Relaxed surfaces of TeSe2Cd2Mg (I-4m2)

Miller indices refer to the conventional cell with roughly a = 4.3 Å, c = 18.4 Å. A slab's termination, or an adsorbate's site, needn't be the most stable one. Unless it was free, the lattice is the bulk crystal's, which may come from another functional.

A (116) slab (10 Cd, 5 Mg, 10 Se and 5 Te atoms), relaxed in r2SCAN+rVV10:
30
Lattice="6.2171 0 0 0 13.0705 0 0 0 23.3733" pbc="T T F"
Te 3.17 2.068 6.901
Se 3.089 10.462 7.127
Se 3.159 6.35 7.427
Cd 2.051 12.752 7.685
Cd 1.789 4.222 7.92
Mg 1.853 8.421 7.906
Cd 4.57 10.496 9.3
Cd 4.434 2.085 9.405
Te 6.085 12.86 9.397
Se 6.106 8.328 9.494
Mg 4.545 6.264 9.557
Se 6.077 4.185 9.657
Se 3.015 2.019 11.691
Mg 1.44 4.08 11.687
Se 3.015 6.142 11.682
Cd 1.434 8.306 11.669
Te 3.045 10.616 11.687
Cd 1.434 12.925 11.704
Se 6.077 3.976 13.716
Mg 4.545 1.897 13.817
Se 6.106 12.903 13.879
Cd 4.434 6.076 13.968
Te 6.085 8.372 13.977
Cd 4.57 10.735 14.073
Cd 1.789 3.939 15.454
Mg 1.853 12.81 15.467
Cd 2.051 8.479 15.688
Se 3.159 1.81 15.946
Se 3.089 10.769 16.246
Te 3.17 6.093 16.473

A (100) slab (10 Cd, 5 Mg, 10 Se and 5 Te atoms), relaxed in r2SCAN+rVV10:
30
Lattice="4.3962 0 0 0 18.3162 0 0 0 23.1723" pbc="T T F"
Te 0 18.269 6.838
Se 0 5.851 7.128
Se 0 12.416 7.079
Cd 2.198 7.102 7.648
Mg 2.198 13.478 7.666
Cd 2.198 1.303 7.778
Cd 0 16.785 9.208
Te 2.198 9.29 9.34
Cd 0 11.041 9.32
Se 2.198 3.293 9.44
Mg 0 4.66 9.385
Se 2.198 15.279 9.433
Te 0 0.027 11.586
Cd 2.198 1.751 11.586
Se 0 6.052 11.586
Cd 2.198 7.599 11.586
Se 0 12.484 11.586
Mg 2.198 13.88 11.586
Se 2.198 3.293 13.732
Se 2.198 15.279 13.739
Mg 0 4.66 13.787
Te 2.198 9.29 13.832
Cd 0 11.041 13.852
Cd 0 16.785 13.964
Cd 2.198 1.303 15.394
Cd 2.198 7.102 15.524
Mg 2.198 13.478 15.506
Se 0 5.851 16.045
Se 0 12.416 16.094
Te 0 18.269 16.334

A (001) slab (8 Cd, 4 Mg, 8 Se and 4 Te atoms), relaxed in r2SCAN+rVV10 with the first 14 atoms held:
24
Lattice="6.2171 0 0 0 6.2171 0 0 0 32.6962" pbc="T T F"
Se 0 0 11.399
Se 3.109 3.109 11.399
Cd 1.554 1.554 12.902
Cd 4.663 4.663 12.902
Te 3.109 0 14.625
Te 0 3.109 14.625
Cd 4.663 1.554 16.348
Cd 1.554 4.663 16.348
Se 0 0 17.85
Se 3.109 3.109 17.85
Mg 1.554 1.554 19.204
Mg 4.663 4.663 19.204
Se 3.109 0 20.557
Se 0 3.109 20.557
Cd 1.554 1.554 8.525
Se 6.043 3.283 8.637
Se 3.283 6.043 8.637
Mg 4.663 1.554 10.023
Mg 1.554 4.663 10.023
Cd 4.663 1.554 22.081
Cd 1.554 4.663 22.081
Te 0.288 0.288 23.846
Te 2.821 2.821 23.846
Cd 4.663 4.663 23.987

A (110) slab (20 Cd, 10 Mg, 20 Se and 10 Te atoms), relaxed in r2SCAN+rVV10:
60
Lattice="6.2171 0 0 0 18.3162 0 0 0 29.9228" pbc="T T F"
Cd 4.621 1.7 8.419
Cd 4.705 7.458 8.419
Te 2.82 9.292 8.406
Te 0.288 18.182 8.406
Se 2.955 3.462 8.822
Se 0.153 5.696 8.822
Se 0.125 12.214 8.885
Se 2.984 15.26 8.885
Mg 4.663 13.737 9.829
Cd 4.663 10.593 10.104
Cd 4.662 16.881 10.104
Cd 1.453 1.74 10.217
Cd 1.656 7.418 10.217
Mg 1.554 13.737 10.343
Mg 4.663 4.579 10.425
Te 3.103 0.113 11.829
Te 0.005 9.045 11.829
Se 3.23 12.318 11.785
Se 6.096 15.157 11.785
Se 6.202 3.178 11.932
Se 3.124 5.98 11.932
Cd 1.538 10.838 13.314
Cd 1.57 16.637 13.314
Mg 1.554 4.579 13.417
Mg 4.663 13.737 13.41
Cd 4.623 1.742 13.5
Cd 4.702 7.416 13.5
Se 0.052 12.393 14.883
Se 3.057 15.081 14.883
Te 0.025 0 14.961
Se 3.057 3.235 15.039
Se 0.052 5.923 15.039
Te 3.084 9.158 14.961
Cd 4.702 10.9 16.422
Cd 4.623 16.574 16.422
Mg 4.663 4.579 16.513
Mg 1.554 13.737 16.506
Cd 1.57 1.68 16.609
Cd 1.538 7.478 16.609
Se 3.124 12.336 17.991
Se 6.202 15.139 17.991
Se 6.096 3.16 18.138
Se 3.23 5.999 18.138
Te 0.005 9.271 18.094
Te 3.103 18.203 18.094
Mg 4.663 13.737 19.498
Mg 1.554 4.579 19.58
Cd 1.656 10.898 19.706
Cd 1.453 16.576 19.706
Cd 4.662 1.435 19.819
Cd 4.663 7.723 19.819
Mg 4.663 4.579 20.094
Se 2.984 3.056 21.038
Se 0.125 6.102 21.038
Se 0.153 12.62 21.1
Se 2.955 14.854 21.1
Te 0.288 0.134 21.517
Te 2.82 9.024 21.517
Cd 4.705 10.859 21.504
Cd 4.621 16.616 21.504
